Relaxed structures from a DFT study of Cr on Rh's site at the 1/2⟨110⟩ edge dislocation in Rh (Fm-3m)

They can include metastable forms and reference structures, such as a clean host or a free molecule. Learned potentials proposed many of the starting structures, and made any amorphous part.

The defect in the dipole's cell (CrRh743), relaxed in PBEsol with the first 500 atoms held:
744
Lattice="41.6992 0 0 0.0692 26.1953 2.3156 0 0 9.2623" pbc="T T T"
Rh 16.78 1.034 0.742
Rh 36.153 1.019 0.745
Rh 14 1.176 0.719
Rh 38.925 1.153 0.724
Rh 0.006 1.285 0.7
Rh 11.214 1.309 0.691
Rh 2.791 1.379 0.671
Rh 5.601 1.407 0.656
Rh 8.422 1.389 0.664
Rh 30.493 7.317 0.715
Rh 33.156 7.396 0.716
Rh 35.806 7.503 0.72
Rh 38.43 7.634 0.739
Rh 25.084 0.738 0.801
Rh 27.861 0.737 0.801
Rh 22.314 0.795 0.788
Rh 30.628 0.792 0.788
Rh 19.55 0.901 0.766
Rh 33.389 0.894 0.767
Rh 14.578 7.658 0.751
Rh 12.017 7.824 0.811
Rh 41.007 7.792 0.788
Rh 1.848 7.905 0.868
Rh 4.384 7.889 0.949
Rh 9.481 7.899 0.9
Rh 6.939 7.875 0.963
Rh 7.033 3.547 1.344
Rh 12.718 3.399 1.441
Rh 1.308 3.503 1.411
Rh 9.903 3.521 1.391
Rh 4.162 3.551 1.354
Rh 23.738 2.932 1.529
Rh 26.478 2.904 1.532
Rh 29.216 2.93 1.529
Rh 20.998 3.008 1.517
Rh 31.953 3.004 1.519
Rh 18.252 3.119 1.499
Rh 34.696 3.109 1.502
Rh 37.447 3.234 1.481
Rh 15.493 3.253 1.474
Rh 40.213 3.371 1.452
Rh 31.776 9.541 1.483
Rh 34.407 9.638 1.492
Rh 37.022 9.764 1.509
Rh 13.395 9.936 1.548
Rh 39.62 9.91 1.537
Rh 34.248 16.243 1.51
Rh 36.844 16.389 1.54
Rh 0.509 10.043 1.577
Rh 3.093 10.103 1.615
Rh 5.663 10.103 1.632
Rh 8.229 10.099 1.623
Rh 10.809 10.058 1.59
Rh 39.457 16.518 1.558
Rh 0.388 16.619 1.567
Rh 10.941 16.633 1.568
Rh 3.026 16.684 1.574
Rh 5.665 16.708 1.577
Rh 8.304 16.691 1.575
Rh 5.607 5.671 1.94
Rh 2.731 5.662 2.002
Rh 8.459 5.662 1.965
Rh 11.401 5.601 2.108
Rh 16.992 5.339 2.244
Rh 35.967 5.327 2.25
Rh 14.24 5.472 2.208
Rh 38.702 5.452 2.223
Rh 41.498 5.583 2.156
Rh 7.062 25.436 2.25
Rh 22.426 5.138 2.272
Rh 25.132 5.09 2.277
Rh 27.836 5.09 2.277
Rh 30.541 5.136 2.273
Rh 19.714 5.225 2.262
Rh 33.25 5.219 2.264
Rh 33.052 11.78 2.257
Rh 35.662 11.901 2.276
Rh 38.263 12.043 2.299
Rh 12.157 12.201 2.336
Rh 40.862 12.181 2.328
Rh 35.438 18.519 2.309
Rh 38.056 18.652 2.33
Rh 1.667 18.846 2.336
Rh 40.704 18.763 2.335
Rh 4.334 18.893 2.336
Rh 7.002 18.897 2.336
Rh 9.669 18.858 2.336
Rh 34.92 25 2.33
Rh 37.693 25.135 2.309
Rh 15.367 25.154 2.306
Rh 12.598 25.284 2.283
Rh 40.458 25.262 2.287
Rh 1.52 25.368 2.266
Rh 4.286 25.429 2.251
Rh 9.834 25.385 2.261
Rh 1.765 12.274 2.36
Rh 4.365 12.309 2.383
Rh 6.959 12.308 2.386
Rh 9.555 12.281 2.368
Rh 29.353 24.784 2.384
Rh 32.139 24.871 2.355
Rh 15.391 1.105 3.046
Rh 37.538 1.086 3.05
Rh 12.607 1.247 3.021
Rh 40.314 1.221 3.028
Rh 1.398 1.339 3
Rh 4.191 1.401 2.976
Rh 7.014 1.404 2.972
Rh 9.82 1.358 2.991
Rh 29.16 7.291 3.031
Rh 31.826 7.352 3.031
Rh 34.484 7.447 3.033
Rh 15.878 7.583 3.05
Rh 37.122 7.566 3.042
Rh 34.305 14.039 3.05
Rh 26.473 0.73 3.118
Rh 20.932 0.843 3.093
Rh 23.698 0.76 3.112
Rh 29.246 0.758 3.112
Rh 32.009 0.839 3.093
Rh 18.166 0.966 3.069
Rh 34.77 0.955 3.071
Rh 13.291 7.742 3.093
Rh 39.725 7.71 3.074
Rh 0.58 7.864 3.14
Rh 36.904 14.182 3.078
Rh 39.507 14.319 3.099
Rh 0.423 14.427 3.116
Rh 10.9 14.44 3.12
Rh 3.044 14.491 3.131
Rh 5.663 14.512 3.139
Rh 8.281 14.496 3.134
Rh 36.52 20.767 3.131
Rh 39.245 20.887 3.111
Rh 0.26 20.987 3.099
Rh 11.084 21.003 3.098
Rh 2.967 21.057 3.092
Rh 5.671 21.086 3.089
Rh 8.376 21.067 3.091
Rh 3.115 7.908 3.229
Rh 10.748 7.88 3.169
Rh 33.753 20.635 3.176
Rh 5.66 7.875 3.282
Rh 8.213 7.888 3.255
Rh 2.727 3.541 3.696
Rh 5.598 3.55 3.658
Rh 8.47 3.543 3.677
Rh 11.318 3.47 3.736
Rh 25.108 2.911 3.847
Rh 27.847 2.91 3.847
Rh 22.369 2.965 3.84
Rh 30.584 2.962 3.841
Rh 19.627 3.06 3.824
Rh 33.324 3.054 3.827
Rh 16.875 3.184 3.803
Rh 36.07 3.17 3.808
Rh 14.108 3.325 3.774
Rh 38.828 3.302 3.783
Rh 41.604 3.441 3.75
Rh 33.093 9.586 3.803
Rh 35.717 9.698 3.815
Rh 38.323 9.835 3.837
Rh 35.545 16.317 3.842
Rh 1.567 23.199 3.843
Rh 9.782 23.215 3.841
Rh 4.304 23.256 3.836
Rh 7.043 23.263 3.835
Rh 12.102 10.006 3.884
Rh 40.914 9.983 3.872
Rh 1.802 10.084 3.913
Rh 4.38 10.106 3.942
Rh 6.945 10.101 3.946
Rh 9.517 10.087 3.924
Rh 38.149 16.457 3.866
Rh 40.77 16.573 3.879
Rh 1.706 16.656 3.886
Rh 4.346 16.701 3.892
Rh 6.985 16.704 3.892
Rh 9.623 16.667 3.887
Rh 32.239 22.713 3.938
Rh 35.018 22.852 3.903
Rh 37.778 22.985 3.877
Rh 12.524 23.124 3.856
Rh 40.526 23.104 3.858
Rh 9.921 5.642 4.338
Rh 4.181 5.672 4.271
Rh 7.027 5.668 4.258
Rh 1.252 5.631 4.398
Rh 15.623 5.404 4.545
Rh 12.839 5.542 4.488
Rh 40.089 5.519 4.515
Rh 23.779 5.109 4.591
Rh 26.484 5.084 4.593
Rh 29.188 5.107 4.591
Rh 21.071 5.178 4.583
Rh 31.895 5.173 4.585
Rh 18.355 5.279 4.57
Rh 34.607 5.27 4.573
Rh 37.33 5.388 4.554
Rh 34.359 11.836 4.581
Rh 36.964 11.971 4.602
Rh 39.562 12.115 4.629
Rh 34.145 18.441 4.602
Rh 36.742 18.589 4.638
Rh 39.378 18.711 4.65
Rh 16.755 25.083 4.633
Rh 36.308 25.068 4.635
Rh 13.981 25.221 4.61
Rh 39.076 25.2 4.614
Rh 0.14 25.319 4.592
Rh 11.216 25.34 4.587
Rh 2.901 25.405 4.573
Rh 5.673 25.44 4.565
Rh 8.449 25.417 4.569
Rh 0.464 12.235 4.659
Rh 10.856 12.248 4.668
Rh 3.066 12.298 4.689
Rh 5.662 12.311 4.703
Rh 8.256 12.3 4.695
Rh 0.334 18.808 4.651
Rh 11.001 18.823 4.651
Rh 3 18.874 4.652
Rh 5.669 18.9 4.652
Rh 8.336 18.883 4.652
Rh 30.748 24.82 4.686
Rh 33.53 24.933 4.658
Rh 0.006 1.285 5.331
Rh 11.214 1.309 5.322
Rh 2.791 1.379 5.302
Rh 5.601 1.407 5.287
Rh 8.422 1.389 5.295
Rh 30.493 7.317 5.347
Rh 33.156 7.396 5.347
Rh 25.084 0.738 5.432
Rh 27.861 0.737 5.432
Rh 22.314 0.795 5.419
Rh 30.628 0.792 5.419
Rh 19.55 0.901 5.397
Rh 33.389 0.894 5.398
Rh 16.78 1.034 5.373
Rh 36.153 1.019 5.376
Rh 14 1.176 5.35
Rh 38.925 1.153 5.355
Rh 35.806 7.503 5.351
Rh 38.43 7.634 5.37
Rh 14.578 7.658 5.382
Rh 12.017 7.824 5.443
Rh 41.007 7.792 5.419
Rh 35.604 14.11 5.38
Rh 38.204 14.253 5.405
Rh 40.813 14.378 5.423
Rh 1.733 14.465 5.44
Rh 9.59 14.474 5.443
Rh 37.885 20.829 5.435
Rh 40.603 20.94 5.42
Rh 1.614 21.026 5.41
Rh 9.729 21.04 5.409
Rh 12.44 20.958 5.419
Rh 4.32 21.077 5.406
Rh 7.023 21.083 5.405
Rh 1.848 7.905 5.5
Rh 9.481 7.899 5.531
Rh 4.354 14.506 5.452
Rh 6.972 14.509 5.454
Rh 35.145 20.702 5.464
Rh 4.384 7.889 5.58
Rh 6.939 7.875 5.594
Rh 1.308 3.503 6.042
Rh 7.033 3.547 5.975
Rh 9.903 3.521 6.022
Rh 4.162 3.551 5.985
Rh 20.998 3.008 6.148
Rh 18.252 3.119 6.13
Rh 34.696 3.109 6.133
Rh 37.447 3.234 6.112
Rh 15.493 3.252 6.105
Rh 12.718 3.399 6.072
Rh 40.213 3.371 6.083
Rh 31.776 9.541 6.114
Rh 34.407 9.638 6.123
Rh 37.022 9.764 6.14
Rh 34.248 16.243 6.141
Rh 5.673 23.266 6.15
Rh 23.738 2.932 6.16
Rh 26.478 2.904 6.163
Rh 29.216 2.93 6.161
Rh 31.953 3.004 6.15
Rh 13.395 9.936 6.179
Rh 39.62 9.91 6.169
Rh 0.509 10.043 6.208
Rh 3.093 10.103 6.246
Rh 10.809 10.058 6.221
Rh 36.844 16.389 6.171
Rh 39.457 16.518 6.189
Rh 0.388 16.619 6.198
Rh 10.941 16.633 6.199
Rh 3.026 16.684 6.205
Rh 5.665 16.708 6.208
Rh 8.304 16.691 6.206
Rh 33.633 22.782 6.235
Rh 36.4 22.92 6.205
Rh 39.153 23.047 6.183
Rh 13.897 23.066 6.181
Rh 0.198 23.155 6.166
Rh 2.935 23.233 6.154
Rh 8.413 23.245 6.153
Rh 11.152 23.174 6.163
Rh 5.663 10.103 6.263
Rh 8.229 10.099 6.254
Rh 2.731 5.662 6.633
Rh 5.607 5.671 6.571
Rh 8.459 5.662 6.597
Rh 11.401 5.601 6.739
Rh 14.24 5.472 6.839
Rh 41.498 5.583 6.787
Rh 22.426 5.138 6.903
Rh 25.132 5.09 6.908
Rh 27.836 5.09 6.908
Rh 30.541 5.136 6.904
Rh 19.714 5.225 6.893
Rh 33.25 5.219 6.895
Rh 16.992 5.339 6.875
Rh 35.967 5.327 6.881
Rh 38.702 5.452 6.854
Rh 33.052 11.78 6.888
Rh 35.662 11.901 6.907
Rh 38.263 12.043 6.93
Rh 35.438 18.519 6.94
Rh 37.693 25.135 6.94
Rh 15.367 25.154 6.937
Rh 12.598 25.284 6.914
Rh 40.458 25.262 6.919
Rh 1.52 25.368 6.897
Rh 4.286 25.429 6.883
Rh 7.062 25.436 6.881
Rh 9.834 25.385 6.892
Rh 12.157 12.201 6.967
Rh 40.862 12.181 6.959
Rh 1.765 12.274 6.991
Rh 4.365 12.309 7.014
Rh 6.959 12.308 7.017
Rh 9.555 12.281 6.999
Rh 38.056 18.652 6.961
Rh 1.667 18.846 6.967
Rh 40.704 18.763 6.967
Rh 4.334 18.893 6.967
Rh 7.002 18.897 6.967
Rh 9.669 18.858 6.967
Rh 29.353 24.784 7.015
Rh 32.139 24.871 6.986
Rh 34.92 25 6.961
Rh 1.398 1.339 7.631
Rh 4.191 1.401 7.607
Rh 7.014 1.404 7.603
Rh 9.82 1.358 7.622
Rh 26.473 0.73 7.749
Rh 20.932 0.843 7.724
Rh 23.698 0.76 7.743
Rh 29.246 0.758 7.742
Rh 32.009 0.839 7.724
Rh 18.166 0.966 7.7
Rh 34.77 0.955 7.702
Rh 15.391 1.105 7.677
Rh 37.538 1.086 7.681
Rh 12.607 1.247 7.652
Rh 40.314 1.221 7.659
Rh 29.16 7.291 7.662
Rh 31.826 7.352 7.662
Rh 34.484 7.447 7.663
Rh 15.878 7.583 7.681
Rh 37.122 7.566 7.673
Rh 13.291 7.742 7.723
Rh 39.725 7.71 7.705
Rh 34.305 14.039 7.682
Rh 36.904 14.182 7.709
Rh 39.507 14.319 7.73
Rh 0.423 14.427 7.747
Rh 39.245 20.887 7.742
Rh 0.26 20.987 7.73
Rh 11.084 21.003 7.729
Rh 2.967 21.057 7.723
Rh 5.671 21.086 7.721
Rh 8.376 21.067 7.722
Rh 0.58 7.864 7.771
Rh 10.748 7.88 7.8
Rh 10.9 14.44 7.751
Rh 3.044 14.491 7.762
Rh 5.663 14.512 7.77
Rh 8.281 14.496 7.765
Rh 33.753 20.635 7.808
Rh 36.52 20.767 7.763
Rh 3.115 7.909 7.86
Rh 5.66 7.875 7.913
Rh 8.213 7.888 7.885
Rh 2.727 3.541 8.327
Rh 5.598 3.55 8.288
Rh 8.47 3.543 8.308
Rh 16.874 3.183 8.434
Rh 36.07 3.17 8.439
Rh 14.108 3.325 8.405
Rh 38.828 3.302 8.414
Rh 41.604 3.441 8.381
Rh 11.318 3.469 8.366
Rh 33.093 9.586 8.434
Rh 35.717 9.698 8.446
Rh 25.108 2.911 8.478
Rh 27.847 2.91 8.478
Rh 22.369 2.965 8.471
Rh 30.584 2.962 8.472
Rh 19.627 3.06 8.455
Rh 33.324 3.054 8.457
Rh 38.323 9.835 8.468
Rh 12.102 10.006 8.515
Rh 40.914 9.983 8.503
Rh 1.802 10.084 8.544
Rh 35.545 16.317 8.473
Rh 38.149 16.457 8.497
Rh 40.77 16.573 8.51
Rh 1.706 16.656 8.517
Rh 4.346 16.701 8.523
Rh 6.985 16.704 8.523
Rh 9.623 16.667 8.518
Rh 35.018 22.852 8.534
Rh 37.778 22.985 8.508
Rh 12.524 23.124 8.487
Rh 40.526 23.104 8.489
Rh 1.567 23.199 8.474
Rh 9.782 23.215 8.472
Rh 4.304 23.256 8.467
Rh 7.043 23.263 8.466
Rh 4.38 10.106 8.573
Rh 6.945 10.101 8.577
Rh 9.517 10.087 8.555
Rh 32.239 22.713 8.569
Rh 4.181 5.672 8.902
Rh 7.027 5.668 8.889
Rh 1.251 5.631 9.029
Rh 9.921 5.642 8.969
Rh 12.839 5.542 9.119
Rh 40.089 5.519 9.145
Rh 23.779 5.109 9.221
Rh 26.484 5.084 9.224
Rh 29.188 5.107 9.222
Rh 21.071 5.178 9.214
Rh 31.895 5.173 9.216
Rh 18.355 5.279 9.201
Rh 34.607 5.27 9.204
Rh 15.623 5.404 9.176
Rh 37.33 5.388 9.185
Rh 34.359 11.836 9.212
Rh 36.964 11.971 9.233
Rh 34.145 18.441 9.233
Rh 13.981 25.221 9.241
Rh 39.076 25.2 9.245
Rh 0.14 25.319 9.223
Rh 11.216 25.34 9.218
Rh 2.901 25.405 9.204
Rh 5.673 25.44 9.196
Rh 8.449 25.417 9.2
Rh 39.562 12.115 9.259
Rh 0.464 12.235 9.29
Rh 10.856 12.248 9.299
Rh 3.066 12.298 9.32
Rh 5.662 12.311 9.334
Rh 8.256 12.3 9.326
Rh 36.742 18.589 9.269
Rh 39.378 18.711 9.28
Rh 0.334 18.808 9.282
Rh 11.001 18.823 9.282
Rh 3 18.874 9.282
Rh 5.669 18.9 9.283
Rh 8.336 18.883 9.282
Rh 30.748 24.82 9.317
Rh 33.53 24.933 9.288
Rh 16.755 25.083 9.264
Rh 36.308 25.068 9.266
Rh 35.604 14.11 10.011
Rh 38.204 14.253 10.035
Rh 1.614 21.026 10.041
Rh 9.729 21.04 10.04
Rh 12.44 20.958 10.05
Rh 4.32 21.078 10.036
Rh 7.023 21.083 10.036
Rh 40.813 14.378 10.054
Rh 1.733 14.465 10.071
Rh 4.354 14.506 10.083
Rh 6.972 14.509 10.085
Rh 9.59 14.474 10.074
Rh 35.145 20.702 10.095
Rh 37.885 20.829 10.066
Rh 40.603 20.94 10.051
Rh 36.4 22.92 10.836
Rh 39.153 23.047 10.813
Rh 13.897 23.066 10.812
Rh 0.198 23.155 10.796
Rh 2.935 23.233 10.785
Rh 8.413 23.245 10.784
Rh 11.152 23.174 10.794
Rh 5.673 23.266 10.781
Rh 33.633 22.782 10.866
Rh 22.491 7.322 0.715
Rh 25.157 7.276 0.714
Rh 27.825 7.275 0.715
Rh 19.832 7.403 0.717
Rh 17.189 7.517 0.725
Rh 21.377 16.124 1.436
Rh 29.076 16.067 1.432
Rh 21.224 9.549 1.484
Rh 23.86 9.486 1.476
Rh 26.498 9.464 1.473
Rh 29.137 9.482 1.477
Rh 18.598 9.65 1.495
Rh 15.988 9.783 1.515
Rh 31.66 16.116 1.469
Rh 18.783 16.253 1.504
Rh 16.184 16.405 1.539
Rh 13.571 16.536 1.557
Rh 25.233 18.294 2.093
Rh 27.787 18.284 2.096
Rh 22.576 11.7 2.245
Rh 25.192 11.667 2.228
Rh 27.811 11.663 2.228
Rh 30.432 11.699 2.241
Rh 22.691 18.27 2.168
Rh 30.327 18.263 2.172
Rh 19.961 11.792 2.257
Rh 17.352 11.916 2.277
Rh 14.754 12.065 2.304
Rh 20.159 18.361 2.251
Rh 32.866 18.36 2.255
Rh 17.595 18.53 2.304
Rh 14.977 18.67 2.328
Rh 12.331 18.78 2.334
Rh 18.148 25.01 2.328
Rh 23.723 24.785 2.386
Rh 26.539 24.762 2.395
Rh 20.932 24.875 2.356
Rh 23.824 7.293 3.03
Rh 26.491 7.27 3.03
Rh 21.16 7.357 3.031
Rh 18.508 7.456 3.035
Rh 21.314 13.938 3.014
Rh 23.91 13.881 2.984
Rh 26.503 13.863 2.977
Rh 29.1 13.87 2.989
Rh 31.704 13.925 3.019
Rh 18.716 14.052 3.049
Rh 16.118 14.201 3.079
Rh 13.515 14.338 3.101
Rh 16.528 20.783 3.133
Rh 13.799 20.906 3.11
Rh 19.301 20.643 3.184
Rh 22.203 20.535 3.325
Rh 30.872 20.531 3.306
Rh 25.107 20.502 3.42
Rh 27.954 20.498 3.417
Rh 25.23 16.072 3.734
Rh 27.792 16.067 3.737
Rh 22.541 9.512 3.796
Rh 25.179 9.47 3.79
Rh 27.818 9.468 3.79
Rh 30.457 9.507 3.795
Rh 19.909 9.595 3.804
Rh 17.29 9.714 3.819
Rh 14.69 9.859 3.846
Rh 22.654 16.089 3.761
Rh 30.368 16.081 3.764
Rh 20.066 16.181 3.805
Rh 32.955 16.172 3.805
Rh 17.481 16.331 3.841
Rh 14.878 16.474 3.865
Rh 12.257 16.589 3.879
Rh 20.825 22.716 3.942
Rh 18.039 22.863 3.905
Rh 15.275 23.003 3.876
Rh 23.665 22.628 4.002
Rh 26.536 22.62 4.024
Rh 29.408 22.625 3.994
Rh 23.96 18.268 4.438
Rh 26.51 18.297 4.402
Rh 29.06 18.266 4.444
Rh 26.502 11.661 4.543
Rh 29.121 11.676 4.549
Rh 21.43 18.296 4.529
Rh 31.595 18.294 4.532
Rh 21.266 11.744 4.567
Rh 23.885 11.682 4.552
Rh 31.743 11.734 4.564
Rh 18.654 11.849 4.582
Rh 16.052 11.99 4.606
Rh 13.456 12.138 4.635
Rh 18.884 18.447 4.599
Rh 16.29 18.604 4.636
Rh 13.656 18.728 4.648
Rh 22.325 24.822 4.688
Rh 25.126 24.768 4.709
Rh 27.95 24.766 4.708
Rh 19.539 24.94 4.658
Rh 22.492 7.323 5.345
Rh 25.157 7.276 5.346
Rh 27.824 7.277 5.347
Rh 19.832 7.403 5.348
Rh 22.612 13.899 5.313
Rh 25.207 13.866 5.297
Rh 27.799 13.863 5.297
Rh 30.401 13.89 5.318
Rh 17.19 7.519 5.357
Rh 20.014 13.986 5.351
Rh 33.005 13.975 5.35
Rh 17.419 14.126 5.382
Rh 14.819 14.272 5.406
Rh 12.209 14.395 5.426
Rh 15.161 20.847 5.436
Rh 32.337 20.574 5.541
Rh 17.907 20.715 5.469
Rh 20.729 20.58 5.555
Rh 23.679 20.507 5.707
Rh 26.528 20.5 5.744
Rh 29.395 20.505 5.696
Rh 21.225 9.549 6.116
Rh 23.859 9.486 6.108
Rh 26.498 9.464 6.105
Rh 29.138 9.482 6.108
Rh 18.598 9.651 6.127
Rh 15.988 9.784 6.147
Rh 21.377 16.118 6.134
Rh 23.928 16.069 6.091
Rh 26.502 16.068 6.052
Rh 29.076 16.066 6.062
Rh 31.66 16.116 6.099
Rh 18.783 16.252 6.141
Rh 16.184 16.405 6.169
Rh 13.571 16.536 6.188
Rh 19.428 22.789 6.238
Rh 16.655 22.935 6.205
Rh 25.103 22.627 6.335
Rh 27.971 22.619 6.333
Rh 22.237 22.654 6.285
Rh 30.833 22.655 6.278
Rh 25.228 18.297 6.721
Rh 27.786 18.281 6.73
Rh 22.687 18.234 6.823
Rh 30.327 18.262 6.802
Rh 22.576 11.715 6.875
Rh 25.196 11.66 6.859
Rh 27.811 11.663 6.86
Rh 30.432 11.698 6.872
Rh 19.957 11.785 6.888
Rh 17.352 11.917 6.909
Rh 14.754 12.065 6.935
Rh 20.16 18.369 6.881
Rh 32.866 18.36 6.886
Rh 17.594 18.529 6.939
Rh 14.977 18.67 6.96
Rh 12.331 18.78 6.965
Rh 23.721 24.786 7.016
Rh 26.539 24.763 7.028
Rh 20.932 24.875 6.988
Rh 18.146 25.012 6.961
Rh 23.895 13.911 7.629
Rh 26.5 13.861 7.608
Rh 29.099 13.869 7.62
Rh 31.703 13.924 7.649
Rh 23.824 7.295 7.661
Rh 26.491 7.27 7.662
Rh 21.161 7.359 7.662
Rh 18.508 7.456 7.667
Rh 21.325 13.963 7.656
Rh 18.718 14.051 7.68
Rh 16.12 14.2 7.71
Rh 13.516 14.338 7.732
Rh 13.799 20.906 7.742
Rh 19.307 20.644 7.818
Rh 16.529 20.783 7.765
Rh 30.872 20.531 7.936
Rh 22.199 20.524 7.951
Rh 27.953 20.498 8.047
Rh 25.104 20.495 8.057
Rh 22.541 9.518 8.427
Rh 25.178 9.47 8.422
Rh 27.817 9.467 8.421
Rh 30.457 9.507 8.426
Rh 19.91 9.595 8.437
Cr 22.665 16.116 8.387
Rh 25.186 16.065 8.367
Rh 27.792 16.066 8.368
Rh 30.364 16.08 8.395
Rh 20.115 16.172 8.43
Rh 32.95 16.172 8.436
Rh 17.29 9.713 8.451
Rh 14.69 9.858 8.477
Rh 17.483 16.331 8.472
Rh 14.883 16.474 8.496
Rh 12.261 16.589 8.51
Rh 18.04 22.863 8.535
Rh 15.275 23.003 8.507
Rh 23.661 22.624 8.629
Rh 29.408 22.624 8.624
Rh 20.829 22.715 8.573
Rh 26.533 22.618 8.657
Rh 26.51 18.293 9.031
Rh 23.961 18.235 9.075
Rh 21.439 18.266 9.142
Rh 29.06 18.267 9.075
Rh 23.883 11.688 9.179
Rh 26.5 11.661 9.172
Rh 29.121 11.676 9.18
Rh 31.743 11.733 9.195
Rh 21.269 11.751 9.195
Rh 18.656 11.85 9.213
Rh 16.053 11.989 9.237
Rh 31.595 18.294 9.163
Rh 18.889 18.447 9.231
Rh 13.456 12.138 9.266
Rh 16.292 18.605 9.267
Rh 13.657 18.729 9.279
Rh 22.326 24.822 9.319
Rh 25.126 24.767 9.34
Rh 27.95 24.766 9.339
Rh 19.539 24.94 9.288
Rh 22.613 13.931 9.925
Rh 25.209 13.863 9.928
Rh 27.8 13.864 9.925
Rh 30.401 13.89 9.949
Rh 20.013 13.985 9.981
Rh 33.005 13.975 9.981
Rh 17.418 14.127 10.01
Rh 14.819 14.272 10.037
Rh 12.209 14.395 10.057
Rh 17.909 20.714 10.099
Rh 15.161 20.847 10.067
Rh 20.732 20.583 10.193
Rh 32.336 20.574 10.172
Rh 23.664 20.499 10.332
Rh 29.397 20.505 10.327
Rh 26.53 20.5 10.373
Rh 23.926 16.078 10.652
Rh 26.503 16.07 10.676
Rh 16.655 22.935 10.836
Rh 22.238 22.66 10.917
Rh 30.832 22.655 10.909
Rh 19.431 22.787 10.868
Rh 25.096 22.619 10.965
Rh 27.972 22.618 10.963
